Relaxed structures from a DFT study of the ligand transfer F* + HCl → Cl* + HF, which hands Cl to a top Al atom (originally bonded to 3 O and 3 F) on fluorinated α-Al2O3(0001), with 15.3 F per nm²

They can include metastable forms and reference structures, such as a clean host or a free molecule. Learned potentials proposed many of the starting structures, and made any amorphous part.

A slab (Al42ClF42HO42), relaxed in r2SCAN+rVV10 with the first 28 atoms held:
128
Lattice="12.5758 0 0 -6.2879 10.891 0 0 0 22.5" pbc="T T F"
F 10.91 0.639 6
F 1.387 1.123 6
F 3.873 1.349 6
F 6.419 2.195 6
F 9.472 2.679 6
F -0.618 2.905 6
F 1.928 3.751 6
F 4.981 4.235 6
F 7.466 4.461 6
F -2.563 5.307 6
F 0.489 5.791 6
F 2.975 6.017 6
F 5.521 6.863 6
F -4.002 7.347 6
F -1.516 7.573 6
F 1.03 8.419 6
F 4.082 8.903 6
F 6.568 9.129 6
F -3.462 9.975 6
F -0.409 10.459 6
F 2.077 10.684 6
Al 5.391 1.038 6.824
Al 0.899 2.593 6.824
Al 8.984 4.149 6.824
Al 4.492 5.705 6.824
Al 0.001 7.261 6.824
Al -4.491 8.817 6.824
Al 3.594 10.373 6.824
Al 2.696 0.519 7.153
Al 10.78 2.075 7.153
Al 6.289 3.63 7.153
Al 1.797 5.186 7.153
Al -2.694 6.742 7.152
Al 5.39 8.298 7.153
Al 0.899 9.854 7.153
O 4.28 0.076 8.066
O 6.778 0.556 8.066
O 9.605 0.924 8.066
O -0.211 1.632 8.066
O 2.287 2.112 8.066
O 5.113 2.48 8.066
O 7.873 3.188 8.066
O 10.371 3.668 8.066
O 0.622 4.036 8.066
O 3.382 4.744 8.066
O 5.88 5.224 8.066
O 8.706 5.591 8.065
O -1.11 6.3 8.066
O 1.388 6.78 8.066
O 4.215 7.147 8.066
O 6.975 7.856 8.066
O -3.103 8.335 8.065
O -0.277 8.703 8.066
O 2.483 9.411 8.066
O 4.982 9.891 8.066
O -4.768 10.259 8.066
Al 0 0 8.88
Al 8.086 1.556 8.882
Al 3.594 3.112 8.882
Al -0.898 4.668 8.882
Al 7.187 6.224 8.88
Al 2.696 7.779 8.882
Al -1.796 9.336 8.88
Al 5.391 1.038 9.425
Al 0.899 2.594 9.426
Al 8.983 4.148 9.425
Al 4.492 5.705 9.426
Al 0.001 7.261 9.426
Al -4.491 8.817 9.424
Al 3.593 10.373 9.425
O 8.362 0.113 10.241
O 11.188 0.483 10.241
O 1.113 0.96 10.243
O 3.871 1.668 10.241
O 6.697 2.038 10.241
O 9.197 2.517 10.241
O -0.621 3.225 10.242
O 2.206 3.594 10.242
O 4.705 4.073 10.242
O 7.463 4.78 10.242
O -2.286 5.15 10.241
O 0.214 5.629 10.242
O 2.972 6.336 10.242
O 5.8 6.706 10.242
O 8.299 7.185 10.24
O -1.52 7.892 10.243
O 1.308 8.262 10.242
O 3.807 8.741 10.241
O 6.565 9.448 10.24
O -3.184 9.818 10.24
O -0.684 10.296 10.241
Al 2.697 0.52 11.159
Al 10.78 2.076 11.164
Al 6.288 3.629 11.164
Al 1.797 5.186 11.164
Al -2.695 6.74 11.159
Al 5.389 8.299 11.16
Al 0.901 9.854 11.164
Al -0.002 0.002 11.475
Al 8.085 1.556 11.478
Al 3.593 3.111 11.478
Al -0.898 4.669 11.478
Al 7.186 6.22 11.475
Al 2.697 7.779 11.478
Al -1.792 9.337 11.474
F 7.056 0.401 12.31
F 9.6 1.242 12.31
F -0.484 1.469 12.31
F 2.563 1.953 12.308
F 5.108 2.797 12.31
F 7.6 3.025 12.309
F -1.928 3.514 12.31
F 0.617 4.355 12.311
F 3.108 4.58 12.311
F 6.157 5.069 12.31
F 8.701 5.914 12.31
F -1.386 6.14 12.308
F 1.667 6.624 12.311
F 4.215 7.465 12.308
F 6.71 7.697 12.307
F -2.833 8.187 12.309
F -0.281 9.02 12.31
F 2.212 9.248 12.31
F 5.263 9.735 12.31
F -4.773 10.567 12.309
F -2.284 10.802 12.31
H -4.451 8.821 13.986
Cl -4.522 8.779 15.263

A slab (Al42ClF42HO42), relaxed in r2SCAN+rVV10 with the first 28 atoms held:
128
Lattice="12.5758 0 0 -6.2879 10.891 0 0 0 22.5" pbc="T T F"
F 10.91 0.639 6
F 1.387 1.123 6
F 3.873 1.349 6
F 6.419 2.195 6
F 9.472 2.679 6
F -0.618 2.905 6
F 1.928 3.751 6
F 4.981 4.235 6
F 7.466 4.461 6
F -2.563 5.307 6
F 0.489 5.791 6
F 2.975 6.017 6
F 5.521 6.863 6
F -4.002 7.347 6
F -1.516 7.573 6
F 1.03 8.419 6
F 4.082 8.903 6
F 6.568 9.129 6
F -3.462 9.975 6
F -0.409 10.459 6
F 2.077 10.684 6
Al 5.391 1.038 6.824
Al 0.899 2.593 6.824
Al 8.984 4.149 6.824
Al 4.492 5.705 6.824
Al 0.001 7.261 6.824
Al -4.491 8.817 6.824
Al 3.594 10.373 6.824
Al 2.696 0.519 7.153
Al 10.78 2.075 7.152
Al 6.289 3.631 7.153
Al 1.797 5.186 7.153
Al -2.694 6.742 7.153
Al 5.391 8.298 7.152
Al 0.899 9.854 7.153
O 4.28 0.076 8.066
O 6.778 0.556 8.066
O 9.605 0.924 8.066
O -0.212 1.632 8.065
O 2.287 2.112 8.066
O 5.113 2.48 8.066
O 7.873 3.188 8.066
O 10.371 3.668 8.066
O 0.622 4.036 8.066
O 3.382 4.744 8.066
O 5.88 5.224 8.066
O 8.706 5.592 8.066
O -1.11 6.3 8.066
O 1.389 6.78 8.066
O 4.215 7.147 8.065
O 6.974 7.856 8.066
O -3.103 8.336 8.066
O -0.276 8.703 8.066
O 2.483 9.411 8.065
O 4.982 9.891 8.065
O -4.768 10.259 8.066
Al 0.001 0.001 8.879
Al 8.085 1.556 8.881
Al 3.594 3.112 8.882
Al -0.897 4.668 8.882
Al 7.187 6.223 8.882
Al 2.696 7.779 8.88
Al -1.796 9.335 8.882
Al 5.39 1.038 9.426
Al 0.9 2.594 9.425
Al 8.983 4.149 9.426
Al 4.492 5.704 9.425
Al 0.001 7.26 9.426
Al -4.49 8.817 9.426
Al 3.594 10.373 9.424
O 8.362 0.113 10.241
O 11.189 0.482 10.24
O 1.113 0.961 10.241
O 3.87 1.669 10.241
O 6.697 2.039 10.241
O 9.197 2.516 10.242
O -0.621 3.224 10.241
O 2.206 3.594 10.241
O 4.706 4.073 10.241
O 7.463 4.781 10.242
O -2.286 5.15 10.242
O 0.214 5.628 10.242
O 2.972 6.336 10.242
O 5.798 6.705 10.241
O 8.298 7.185 10.242
O -1.519 7.892 10.242
O 1.308 8.262 10.242
O 3.808 8.74 10.24
O 6.564 9.448 10.243
O -3.184 9.818 10.242
O -0.684 10.297 10.241
Al 2.698 0.519 11.164
Al 10.782 2.076 11.16
Al 6.289 3.631 11.164
Al 1.797 5.185 11.164
Al -2.694 6.742 11.164
Al 5.39 8.296 11.158
Al 0.898 9.855 11.16
Al 0.005 0.003 11.473
Al 8.083 1.557 11.477
Al 3.594 3.112 11.478
Al -0.898 4.667 11.478
Al 7.187 6.225 11.478
Al 2.695 7.775 11.474
Al -1.794 9.335 11.478
F 7.06 0.399 12.31
F 9.601 1.233 12.307
F -0.488 1.466 12.311
F 2.565 1.956 12.31
F 5.11 2.798 12.31
F 7.601 3.026 12.31
F -1.928 3.51 12.308
F 0.617 4.353 12.31
F 3.108 4.581 12.31
F 6.157 5.07 12.31
F 8.701 5.911 12.311
F -1.384 6.136 12.311
F 1.666 6.625 12.31
F 4.209 7.472 12.311
F 6.698 7.696 12.308
F -2.824 8.18 12.311
F -0.277 9.021 12.308
F 2.219 9.252 12.307
F 5.251 9.743 12.31
F -4.773 10.577 12.31
F -2.28 10.804 12.31
H 3.707 10.279 13.976
Cl 3.567 10.333 15.247

A slab (Al42ClF41O42), relaxed in r2SCAN+rVV10 with the first 28 atoms held:
126
Lattice="12.5758 0 0 -6.2879 10.891 0 0 0 22.5" pbc="T T F"
F 10.91 0.639 6
F 1.387 1.123 6
F 3.873 1.349 6
F 6.419 2.195 6
F 9.472 2.679 6
F -0.618 2.905 6
F 1.928 3.751 6
F 4.981 4.235 6
F 7.466 4.461 6
F -2.563 5.307 6
F 0.489 5.791 6
F 2.975 6.017 6
F 5.521 6.863 6
F -4.002 7.347 6
F -1.516 7.573 6
F 1.03 8.419 6
F 4.082 8.903 6
F 6.568 9.129 6
F -3.462 9.975 6
F -0.409 10.459 6
F 2.077 10.684 6
Al 5.391 1.038 6.824
Al 0.899 2.593 6.824
Al 8.984 4.149 6.824
Al 4.492 5.705 6.824
Al 0.001 7.261 6.824
Al -4.491 8.817 6.824
Al 3.594 10.373 6.824
Al 0.899 9.854 7.149
Al 2.695 0.518 7.156
Al 10.781 2.074 7.155
Al 6.289 3.632 7.15
Al 1.796 5.185 7.152
Al -2.694 6.744 7.153
Al 5.39 8.298 7.152
O 4.279 0.076 8.065
O 6.779 0.559 8.061
O 9.605 0.925 8.062
O -0.205 1.627 8.079
O 2.283 2.104 8.075
O 5.114 2.481 8.062
O 7.872 3.192 8.064
O 10.372 3.668 8.064
O 0.623 4.032 8.065
O 3.382 4.741 8.063
O 5.881 5.225 8.063
O 8.705 5.596 8.066
O -1.11 6.299 8.064
O 1.387 6.778 8.062
O 4.213 7.145 8.06
O 6.974 7.861 8.069
O -3.104 8.34 8.069
O -0.276 8.701 8.059
O 2.481 9.412 8.06
O 4.981 9.889 8.068
O -4.769 10.262 8.08
Al 8.087 1.56 8.876
Al 3.594 3.11 8.877
Al -0.894 4.666 8.879
Al 7.184 6.229 8.88
Al 2.693 7.779 8.874
Al -1.789 9.335 8.876
Al 6.282 10.884 8.901
Al 5.395 1.038 9.42
Al 0.901 2.58 9.442
Al 8.982 4.157 9.422
Al 4.488 5.707 9.42
Al -0.001 7.258 9.42
Al -4.491 8.828 9.439
Al 3.589 10.369 9.421
O 8.361 0.115 10.235
O 11.182 0.49 10.233
O 3.878 1.681 10.232
O 6.696 2.042 10.238
O 9.189 2.522 10.232
O -0.624 3.225 10.24
O 2.207 3.594 10.241
O 4.711 4.08 10.237
O 7.466 4.788 10.24
O -2.287 5.155 10.238
O 0.211 5.626 10.237
O 2.963 6.33 10.231
O 5.796 6.707 10.232
O -1.52 7.894 10.233
O 1.304 8.26 10.232
O 3.794 8.727 10.219
O -0.671 10.289 10.218
O 1.119 0.946 10.311
O 8.297 7.196 10.251
O 6.558 9.451 10.264
O -3.182 9.827 10.264
Al 2.737 0.54 11.181
Al 10.76 2.087 11.153
Al 6.296 3.638 11.158
Al 1.791 5.185 11.157
Al -2.691 6.747 11.164
Al 5.365 8.288 11.154
Al 0.906 9.853 11.151
Al 8.074 1.557 11.471
Al 3.61 3.138 11.469
Al -0.901 4.668 11.474
Al 7.184 6.232 11.477
Al 2.682 7.772 11.466
Al -1.774 9.338 11.468
Al 6.229 10.887 11.516
F 7.052 0.397 12.301
F 9.584 1.248 12.304
F -0.539 1.495 12.309
F 2.602 1.988 12.315
F 5.119 2.811 12.306
F 7.602 3.029 12.305
F -1.951 3.529 12.299
F 0.614 4.348 12.305
F 3.111 4.599 12.304
F 6.16 5.071 12.308
F 8.699 5.927 12.315
F -1.379 6.136 12.308
F 1.648 6.624 12.301
F 4.19 7.434 12.294
F 6.658 7.681 12.316
F -2.784 8.181 12.32
F -0.261 9.011 12.297
F 2.215 9.247 12.298
F 5.109 9.729 12.254
F -2.154 10.86 12.264
Cl -4.76 10.392 12.935
